Relaxed structures from a DFT study of AsH2(tBu) adsorbed on hydroxylated α-Al2O3(0001), with 15.3 bridging OH per nm²

They can include metastable forms and reference structures, such as a clean host or a free molecule. Learned potentials proposed many of the starting structures, and made any amorphous part.

The free adsorbate (AsC4H11), relaxed in r2SCAN+rVV10:
16
AsC4H11
As 1.969 -0.258 0.54
H 2.336 1.181 0.211
H 1.705 0.097 1.995
C 0.049 -0.085 -1.565
C 0.052 -0.093 -0.038
C -0.675 -1.329 0.485
C -0.6 1.173 0.5
H 0.575 0.785 -1.962
H -0.981 -0.047 -1.933
H 0.517 -0.983 -1.975
H -0.676 -1.363 1.576
H -1.719 -1.313 0.152
H -0.222 -2.252 0.116
H -0.088 2.069 0.145
H -1.642 1.226 0.164
H -0.599 1.192 1.591

A slab (Al49AsC4H32O84), relaxed in r2SCAN+rVV10 with the first 35 atoms held:
170
Lattice="12.5758 0 0 -6.2879 10.891 0 0 0 28" pbc="T T F"
Al 0.001 0 5
Al 8.085 1.556 5
Al 3.594 3.112 5
Al -0.897 4.668 5
Al 7.187 6.224 5
Al 2.696 7.78 5
Al -1.796 9.335 5
O 11.002 0.59 5.137
O 1.299 1.069 5.137
O 3.871 1.453 5.137
O 6.511 2.146 5.137
O 9.383 2.625 5.137
O -0.621 3.009 5.137
O 2.019 3.702 5.137
O 4.892 4.181 5.137
O 7.464 4.565 5.137
O -2.472 5.258 5.137
O 0.401 5.737 5.137
O 2.972 6.121 5.137
O 5.612 6.814 5.137
O -4.091 7.293 5.137
O -1.519 7.677 5.137
O 1.121 8.369 5.137
O 3.994 8.848 5.137
O 6.565 9.233 5.137
O -3.37 9.925 5.137
O -0.498 10.404 5.137
O 2.074 10.789 5.137
Al 5.391 1.038 6.002
Al 0.899 2.594 6.002
Al 8.984 4.149 6.002
Al 4.492 5.705 6.002
Al 0.001 7.261 6.002
Al -4.49 8.817 6.002
Al 3.594 10.373 6.002
Al 2.696 0.519 6.281
Al 10.78 2.075 6.281
Al 6.289 3.631 6.281
Al 1.797 5.187 6.281
Al -2.694 6.742 6.281
Al 5.391 8.298 6.281
Al 0.899 9.854 6.28
O 4.275 0.066 7.281
O 6.789 0.559 7.278
O 9.598 0.933 7.278
O -0.216 1.621 7.281
O 2.298 2.115 7.279
O 5.106 2.488 7.279
O 7.868 3.177 7.281
O 10.382 3.671 7.278
O 0.615 4.045 7.279
O 3.376 4.733 7.28
O 5.89 5.227 7.277
O 8.699 5.6 7.28
O -1.115 6.289 7.281
O 1.399 6.783 7.279
O 4.208 7.157 7.279
O 6.971 7.845 7.28
O -3.092 8.338 7.279
O -0.283 8.712 7.279
O 2.479 9.4 7.28
O 4.992 9.894 7.278
O -4.774 10.268 7.279
Al 8.086 1.554 8.149
Al 3.595 3.112 8.151
Al -0.898 4.666 8.152
Al 7.187 6.222 8.152
Al 2.697 7.778 8.151
Al -1.795 9.334 8.151
Al -6.286 10.889 8.151
Al 5.387 1.039 8.611
Al 0.896 2.594 8.611
Al 8.979 4.151 8.612
Al 4.49 5.706 8.612
Al -0.003 7.261 8.612
Al -4.493 8.816 8.612
Al 3.592 10.373 8.61
O 8.36 0.121 9.46
O 11.188 0.478 9.466
O 1.113 0.965 9.466
O 3.87 1.676 9.467
O 6.692 2.032 9.472
O 9.197 2.519 9.464
O -0.622 3.233 9.463
O 2.202 3.589 9.467
O 4.703 4.074 9.461
O 7.459 4.788 9.464
O -2.289 5.145 9.469
O 0.213 5.632 9.467
O 2.97 6.345 9.463
O 5.797 6.704 9.464
O 8.299 7.187 9.468
O -1.521 7.9 9.465
O 1.304 8.257 9.469
O 3.806 8.744 9.466
O 6.564 9.456 9.464
O -3.187 9.813 9.469
O -0.685 10.3 9.466
Al 2.695 0.517 10.387
Al 10.783 2.074 10.384
Al 6.286 3.63 10.393
Al 1.798 5.185 10.386
Al -2.694 6.741 10.389
Al 5.391 8.296 10.386
Al 0.9 9.853 10.383
Al 12.554 0.019 10.722
Al 8.066 1.577 10.717
Al 3.571 3.132 10.721
Al -0.921 4.688 10.724
Al 7.163 6.24 10.725
Al 2.672 7.799 10.722
Al -1.818 9.355 10.722
O 6.949 0.442 11.613
H 4.818 0.608 11.639
O 9.609 1.096 11.559
O -0.422 1.541 11.629
O 2.447 1.998 11.612
O 5.107 2.665 11.587
O 7.663 3.098 11.621
O -2.045 3.553 11.611
H 8.406 3.725 11.648
O 0.621 4.21 11.568
O 3.17 4.655 11.626
O 6.023 5.116 11.588
H 3.926 5.267 11.642
O 8.705 5.765 11.568
O -1.321 6.209 11.631
O 1.548 6.667 11.611
O 4.213 7.325 11.568
O 6.763 7.763 11.63
O -2.942 8.223 11.612
O -0.277 8.883 11.571
O 2.274 9.322 11.629
O 5.143 9.778 11.612
H 3.03 9.933 11.643
O -4.768 10.434 11.569
O -2.218 10.878 11.628
H 0.331 2.155 11.651
H -0.567 6.823 11.652
H 7.517 8.376 11.651
H 7.371 0.133 12.42
H 2.854 1.716 12.435
H -1.649 3.263 12.436
H 1.949 6.378 12.434
H -2.545 7.934 12.437
H 5.546 9.488 12.433
H 9.796 1.322 12.47
H 5.245 3.015 12.471
H 0.791 4.469 12.473
H 6.301 4.867 12.474
H 8.865 6.013 12.478
H 4.38 7.584 12.473
H -0.116 9.159 12.473
H -4.603 10.702 12.473
H 5.617 1.043 13.747
H 8.009 2.008 13.704
H 8.416 0.695 14.84
C 5.705 0.911 14.827
C 8.072 1.734 14.761
As 6.063 3.725 15.011
H -0.259 10.77 15.012
H 8.824 2.37 15.235
H 4.712 1.024 15.273
C 6.713 1.879 15.442
H 7.084 4.459 15.863
H 5.008 3.794 16.101
C 6.83 1.653 16.943
H 7.206 0.641 17.134
H 5.864 1.751 17.441
H 7.524 2.359 17.403

A slab (Al49AsC4H32O84), relaxed in r2SCAN+rVV10 with the first 35 atoms held:
170
Lattice="12.5758 0 0 -6.2879 10.891 0 0 0 28" pbc="T T F"
Al 0.001 0 5
Al 8.085 1.556 5
Al 3.594 3.112 5
Al -0.897 4.668 5
Al 7.187 6.224 5
Al 2.696 7.78 5
Al -1.796 9.335 5
O 11.002 0.59 5.137
O 1.299 1.069 5.137
O 3.871 1.453 5.137
O 6.511 2.146 5.137
O 9.383 2.625 5.137
O -0.621 3.009 5.137
O 2.019 3.702 5.137
O 4.892 4.181 5.137
O 7.464 4.565 5.137
O -2.472 5.258 5.137
O 0.401 5.737 5.137
O 2.972 6.121 5.137
O 5.612 6.814 5.137
O -4.091 7.293 5.137
O -1.519 7.677 5.137
O 1.121 8.369 5.137
O 3.994 8.848 5.137
O 6.565 9.233 5.137
O -3.37 9.925 5.137
O -0.498 10.404 5.137
O 2.074 10.789 5.137
Al 5.391 1.038 6.002
Al 0.899 2.594 6.002
Al 8.984 4.149 6.002
Al 4.492 5.705 6.002
Al 0.001 7.261 6.002
Al -4.49 8.817 6.002
Al 3.594 10.373 6.002
Al 2.696 0.519 6.281
Al 10.78 2.075 6.281
Al 6.289 3.631 6.281
Al 1.797 5.187 6.281
Al -2.694 6.742 6.281
Al 5.39 8.299 6.281
Al 0.899 9.854 6.281
O 4.274 0.066 7.28
O 6.789 0.56 7.278
O 9.597 0.933 7.28
O -0.216 1.622 7.28
O 2.298 2.116 7.278
O 5.106 2.489 7.279
O 7.868 3.177 7.282
O 10.382 3.671 7.278
O 0.615 4.045 7.279
O 3.377 4.733 7.28
O 5.891 5.227 7.278
O 8.7 5.601 7.279
O -1.114 6.288 7.28
O 1.399 6.782 7.278
O 4.208 7.157 7.279
O 6.97 7.845 7.281
O -3.093 8.339 7.277
O -0.284 8.712 7.277
O 2.479 9.401 7.28
O 4.992 9.895 7.278
O -4.775 10.268 7.279
Al 0.001 -0.001 8.15
Al -1.795 9.334 8.149
Al 8.086 1.554 8.153
Al 3.595 3.111 8.15
Al -0.897 4.666 8.151
Al 7.188 6.222 8.151
Al 2.696 7.778 8.151
Al 5.388 1.038 8.611
Al 0.896 2.595 8.611
Al 8.98 4.149 8.612
Al 4.489 5.708 8.611
Al -0.002 7.262 8.611
Al -4.494 8.818 8.611
Al 3.589 10.374 8.612
O 8.358 0.121 9.465
O 11.186 0.479 9.467
O 1.113 0.966 9.466
O 3.87 1.678 9.464
O 6.692 2.034 9.47
O 9.195 2.52 9.468
O -0.623 3.233 9.464
O 2.203 3.591 9.469
O 4.706 4.079 9.465
O 7.462 4.79 9.464
O -2.289 5.145 9.468
O 0.214 5.632 9.466
O 2.971 6.344 9.464
O 5.797 6.702 9.469
O 8.299 7.189 9.467
O -1.524 7.898 9.459
O 1.306 8.257 9.465
O 3.808 8.744 9.465
O 6.564 9.457 9.465
O -3.189 9.811 9.471
O -0.685 10.297 9.46
Al 2.697 0.518 10.386
Al 10.779 2.074 10.387
Al 6.29 3.631 10.385
Al 1.798 5.187 10.388
Al -2.694 6.741 10.384
Al 5.391 8.298 10.388
Al 0.897 9.85 10.391
Al 12.554 0.021 10.718
Al 8.06 1.573 10.727
Al 3.571 3.135 10.72
Al -0.92 4.689 10.722
Al 7.165 6.246 10.723
Al 2.673 7.802 10.722
Al -1.813 9.349 10.718
O 6.928 0.444 11.607
H 4.845 0.592 11.611
O 9.604 1.098 11.567
O -0.422 1.542 11.629
O 2.45 2 11.614
H 0.328 2.16 11.647
O 5.112 2.666 11.573
O 7.662 3.098 11.63
O -2.045 3.556 11.61
H 8.418 3.709 11.649
O 0.621 4.211 11.569
O 3.17 4.654 11.63
O 6.044 5.112 11.614
O 8.706 5.77 11.569
O -1.32 6.211 11.627
O 1.547 6.668 11.607
H -0.567 6.828 11.646
O 4.214 7.323 11.569
O 6.764 7.767 11.631
O -2.936 8.223 11.62
O -0.275 8.878 11.559
O 2.273 9.322 11.625
O 5.143 9.78 11.611
H 3.023 9.94 11.649
O -4.771 10.443 11.578
O -2.207 10.88 11.614
H 3.92 5.272 11.651
H 7.517 8.382 11.659
H 7.28 0.143 12.448
H 2.85 1.724 12.442
H -1.65 3.269 12.437
H 6.455 4.824 12.432
H 1.935 6.392 12.441
H -2.514 7.919 12.427
H 5.545 9.493 12.434
H 9.771 1.345 12.476
H 5.262 2.974 12.466
H 0.787 4.477 12.473
H 8.872 6.039 12.472
H 4.378 7.588 12.473
H -0.119 9.107 12.48
H -4.65 10.76 12.473
H 4.706 1.253 13.733
H -3.072 10.091 13.725
C 4.517 1.368 14.802
C -3.238 10.229 14.796
H 3.645 2.02 14.931
H -4.129 10.855 14.934
As -0.444 9.76 15.038
H -3.451 9.256 15.247
H 5.376 1.872 15.254
C 4.252 0.013 15.455
H -0.782 8.648 16.018
H 0.498 10.424 16.028
C 4.035 0.169 16.953
H 3.159 0.803 17.135
H 4.893 0.638 17.437
H -2.431 10.097 17.435

A slab (Al49AsC4H32O84), relaxed in r2SCAN+rVV10 with the first 35 atoms held:
170
Lattice="12.5758 0 0 -6.2879 10.891 0 0 0 28" pbc="T T F"
Al 0.001 0 5
Al 8.085 1.556 5
Al 3.594 3.112 5
Al -0.897 4.668 5
Al 7.187 6.224 5
Al 2.696 7.78 5
Al -1.796 9.335 5
O 11.002 0.59 5.137
O 1.299 1.069 5.137
O 3.871 1.453 5.137
O 6.511 2.146 5.137
O 9.383 2.625 5.137
O -0.621 3.009 5.137
O 2.019 3.702 5.137
O 4.892 4.181 5.137
O 7.464 4.565 5.137
O -2.472 5.258 5.137
O 0.401 5.737 5.137
O 2.972 6.121 5.137
O 5.612 6.814 5.137
O -4.091 7.293 5.137
O -1.519 7.677 5.137
O 1.121 8.369 5.137
O 3.994 8.848 5.137
O 6.565 9.233 5.137
O -3.37 9.925 5.137
O -0.498 10.404 5.137
O 2.074 10.789 5.137
Al 5.391 1.038 6.002
Al 0.899 2.594 6.002
Al 8.984 4.149 6.002
Al 4.492 5.705 6.002
Al 0.001 7.261 6.002
Al -4.49 8.817 6.002
Al 3.594 10.373 6.002
Al 2.695 0.519 6.281
Al 10.78 2.075 6.281
Al 6.289 3.631 6.281
Al 1.797 5.187 6.281
Al -2.694 6.742 6.281
Al 5.391 8.299 6.281
Al 0.899 9.854 6.28
O 4.275 0.066 7.281
O 6.789 0.559 7.278
O 9.598 0.933 7.279
O -0.217 1.621 7.28
O 2.298 2.115 7.277
O 5.106 2.489 7.279
O 7.868 3.177 7.282
O 10.381 3.671 7.278
O 0.614 4.045 7.278
O 3.378 4.734 7.28
O 5.891 5.227 7.279
O 8.699 5.6 7.279
O -1.114 6.289 7.28
O 1.399 6.782 7.278
O 4.209 7.156 7.28
O 6.97 7.845 7.281
O -3.092 8.338 7.278
O -0.283 8.712 7.278
O 2.479 9.4 7.28
O 4.993 9.894 7.279
O -4.775 10.267 7.279
Al -1.796 9.334 8.149
Al 0.002 0 8.152
Al 8.086 1.554 8.151
Al 3.594 3.111 8.151
Al -0.897 4.666 8.151
Al 7.188 6.222 8.152
Al 2.697 7.778 8.151
Al 5.386 1.039 8.611
Al 0.896 2.594 8.611
Al 8.98 4.15 8.612
Al 4.489 5.705 8.612
Al -0.002 7.261 8.61
Al -4.494 8.818 8.612
Al 3.592 10.373 8.611
O 8.361 0.121 9.462
O 11.185 0.477 9.468
O 1.11 0.961 9.461
O 3.868 1.677 9.465
O 6.692 2.033 9.472
O 9.196 2.52 9.467
O -0.623 3.233 9.463
O 2.204 3.594 9.462
O 4.706 4.077 9.468
O 7.462 4.788 9.465
O -2.289 5.145 9.468
O 0.213 5.633 9.466
O 2.971 6.344 9.464
O 5.796 6.701 9.47
O 8.298 7.188 9.466
O -1.521 7.9 9.461
O 1.306 8.257 9.466
O 3.808 8.744 9.467
O 6.564 9.455 9.466
O -3.188 9.812 9.47
O -0.683 10.299 9.463
Al 2.692 0.518 10.393
Al 10.781 2.073 10.386
Al 6.288 3.629 10.388
Al 1.797 5.184 10.385
Al -2.694 6.742 10.384
Al 5.391 8.297 10.388
Al 0.901 9.852 10.382
Al 12.555 0.019 10.723
Al 8.063 1.576 10.723
Al 3.568 3.128 10.723
Al -0.921 4.688 10.722
Al 7.164 6.244 10.723
Al 2.674 7.798 10.722
Al -1.816 9.355 10.717
O 6.942 0.439 11.61
H 4.812 0.618 11.629
O 9.605 1.099 11.569
O -0.422 1.543 11.626
O 2.427 2.005 11.581
H 0.336 2.153 11.64
O 5.109 2.657 11.576
O 7.662 3.096 11.631
O -2.045 3.555 11.611
O 0.62 4.215 11.568
O 3.169 4.651 11.63
O 6.043 5.109 11.615
O 8.707 5.768 11.568
O -1.321 6.21 11.628
O 1.55 6.666 11.611
H -0.566 6.823 11.646
O 4.215 7.321 11.569
O 6.764 7.765 11.631
O -2.937 8.223 11.613
O -0.273 8.876 11.561
O 2.273 9.32 11.629
O 5.141 9.778 11.612
H 3.028 9.933 11.65
O -4.771 10.44 11.581
O -2.216 10.878 11.62
H 8.416 3.709 11.651
H 3.922 5.266 11.65
H 7.515 8.383 11.657
H 7.349 0.143 12.428
H -1.641 3.265 12.433
H 6.452 4.82 12.434
H 1.951 6.376 12.434
H -2.53 7.917 12.427
H 5.544 9.495 12.436
H 9.772 1.362 12.473
H 2.693 1.763 12.474
H 5.249 2.958 12.474
H 0.787 4.473 12.473
H 8.874 6.031 12.473
H 4.383 7.584 12.473
H -0.092 9.114 12.469
H -4.612 10.743 12.477
H 5.558 1.024 13.739
H -1.917 9.687 13.726
C 5.678 0.949 14.821
C -1.713 9.594 14.795
H -0.74 9.107 14.93
H 6.662 0.506 15.018
As 2.836 0.935 15.005
H 5.686 1.957 15.245
H -2.471 8.945 15.241
C 4.592 0.081 15.453
H 2.001 0.081 15.944
H 2.933 2.06 16.022
C -1.486 10.857 16.956
H -0.52 10.38 17.157
H 4.806 0.945 17.437
H -2.263 10.25 17.425

A slab (Al49AsC4H32O84), relaxed in r2SCAN+rVV10 with the first 35 atoms held:
170
Lattice="12.5758 0 0 -6.2879 10.891 0 0 0 28" pbc="T T F"
Al 0.001 0 5
Al 8.085 1.556 5
Al 3.594 3.112 5
Al -0.897 4.668 5
Al 7.187 6.224 5
Al 2.696 7.78 5
Al -1.796 9.335 5
O 11.002 0.59 5.137
O 1.299 1.069 5.137
O 3.871 1.453 5.137
O 6.511 2.146 5.137
O 9.383 2.625 5.137
O -0.621 3.009 5.137
O 2.019 3.702 5.137
O 4.892 4.181 5.137
O 7.464 4.565 5.137
O -2.472 5.258 5.137
O 0.401 5.737 5.137
O 2.972 6.121 5.137
O 5.612 6.814 5.137
O -4.091 7.293 5.137
O -1.519 7.677 5.137
O 1.121 8.369 5.137
O 3.994 8.848 5.137
O 6.565 9.233 5.137
O -3.37 9.925 5.137
O -0.498 10.404 5.137
O 2.074 10.789 5.137
Al 5.391 1.038 6.002
Al 0.899 2.594 6.002
Al 8.984 4.149 6.002
Al 4.492 5.705 6.002
Al 0.001 7.261 6.002
Al -4.49 8.817 6.002
Al 3.594 10.373 6.002
Al 2.696 0.519 6.281
Al 10.78 2.075 6.281
Al 6.289 3.631 6.281
Al 1.797 5.187 6.281
Al -2.694 6.743 6.281
Al 5.39 8.299 6.281
Al 0.899 9.854 6.281
O 4.276 0.066 7.28
O 6.789 0.559 7.278
O 9.598 0.933 7.279
O -0.217 1.622 7.28
O 2.297 2.116 7.278
O 5.107 2.489 7.279
O 7.869 3.177 7.281
O 10.382 3.671 7.278
O 0.615 4.045 7.279
O 3.376 4.732 7.282
O 5.89 5.226 7.279
O 8.699 5.6 7.279
O -1.114 6.289 7.28
O 1.399 6.783 7.279
O 4.208 7.156 7.28
O 6.97 7.844 7.28
O -3.092 8.338 7.278
O -0.283 8.712 7.279
O 2.478 9.4 7.281
O 4.992 9.894 7.278
O -4.775 10.268 7.278
Al -0.897 4.667 8.149
Al 8.086 1.554 8.151
Al 3.595 3.11 8.152
Al 7.187 6.222 8.151
Al 2.697 7.778 8.152
Al -1.796 9.334 8.151
Al -6.287 10.89 8.151
Al 5.387 1.038 8.612
Al 0.896 2.594 8.611
Al 8.98 4.15 8.611
Al 4.489 5.705 8.612
Al -0.002 7.263 8.612
Al -4.494 8.817 8.611
Al 3.591 10.373 8.612
O 8.361 0.121 9.465
O 11.185 0.477 9.468
O 1.111 0.963 9.461
O 3.868 1.676 9.463
O 6.695 2.034 9.469
O 9.197 2.52 9.466
O -0.622 3.234 9.464
O 2.2 3.588 9.473
O 4.705 4.075 9.467
O 7.462 4.788 9.464
O -2.289 5.148 9.466
O 0.214 5.634 9.466
O 2.97 6.344 9.465
O 5.795 6.701 9.469
O 8.298 7.188 9.466
O -1.521 7.9 9.464
O 1.305 8.257 9.47
O 3.807 8.744 9.467
O 6.562 9.454 9.462
O -3.186 9.812 9.465
O -0.683 10.299 9.466
Al 2.693 0.514 10.386
Al 10.781 2.073 10.386
Al 6.289 3.629 10.387
Al 1.797 5.185 10.388
Al -2.695 6.743 10.387
Al 5.391 8.297 10.387
Al 0.9 9.853 10.387
Al 12.558 0.017 10.722
Al 8.064 1.576 10.723
Al 3.572 3.127 10.724
Al -0.923 4.689 10.717
Al 7.163 6.245 10.723
Al 2.673 7.8 10.723
Al -1.818 9.357 10.722
O 6.94 0.443 11.612
H 4.822 0.604 11.645
O 9.606 1.101 11.57
O -0.417 1.546 11.619
O 2.445 1.998 11.607
H 0.342 2.154 11.627
O 5.114 2.654 11.568
O 7.663 3.098 11.629
O -2.054 3.56 11.601
H 8.416 3.712 11.646
O 0.614 4.221 11.582
O 3.173 4.652 11.627
O 6.039 5.111 11.611
H 3.929 5.264 11.647
O 8.704 5.769 11.57
O -1.322 6.208 11.63
O 1.554 6.665 11.618
O 4.215 7.324 11.57
O 6.764 7.766 11.628
O -2.944 8.224 11.607
O -0.277 8.878 11.569
O 2.273 9.321 11.63
O 5.144 9.78 11.614
O -4.767 10.438 11.566
O -2.217 10.879 11.624
H -0.573 6.828 11.651
H 7.514 8.385 11.65
H 3.027 9.935 11.651
H 7.339 0.155 12.436
H 2.815 1.666 12.43
H -1.684 3.302 12.448
H 6.438 4.823 12.435
H 1.97 6.374 12.434
H -2.557 7.948 12.441
H 5.552 9.494 12.435
H 9.772 1.364 12.475
H 5.28 2.905 12.476
H 0.731 4.553 12.472
H 8.869 6.037 12.473
H 4.383 7.591 12.473
H -0.113 9.143 12.473
H -4.609 10.693 12.48
H 2.157 3.46 13.725
H -0.27 2.528 13.794
C 2.095 3.6 14.807
C -0.277 2.792 14.854
As 1.729 0.782 15.015
H -0.615 3.83 14.959
H 1.776 4.633 14.994
H 3.102 3.495 15.22
H -1.008 2.152 15.357
C 1.112 2.637 15.468
H 0.781 0.066 15.963
H 2.865 0.737 16.022
C 1.065 2.868 16.972
H 0.711 3.885 17.177
H 2.052 2.759 17.426
H 0.385 2.171 17.465
